Relaxed crystal structures

CSe2 (I-42d), no spin, relaxed in r2SCAN:
{"group": "I-42d", "cell": {"a": 5.397, "c": 7.957}, "sites": [["C", "4a", 0, 0, 0], ["Se", "8d", 0.2013, 0.25, 0.125]]}
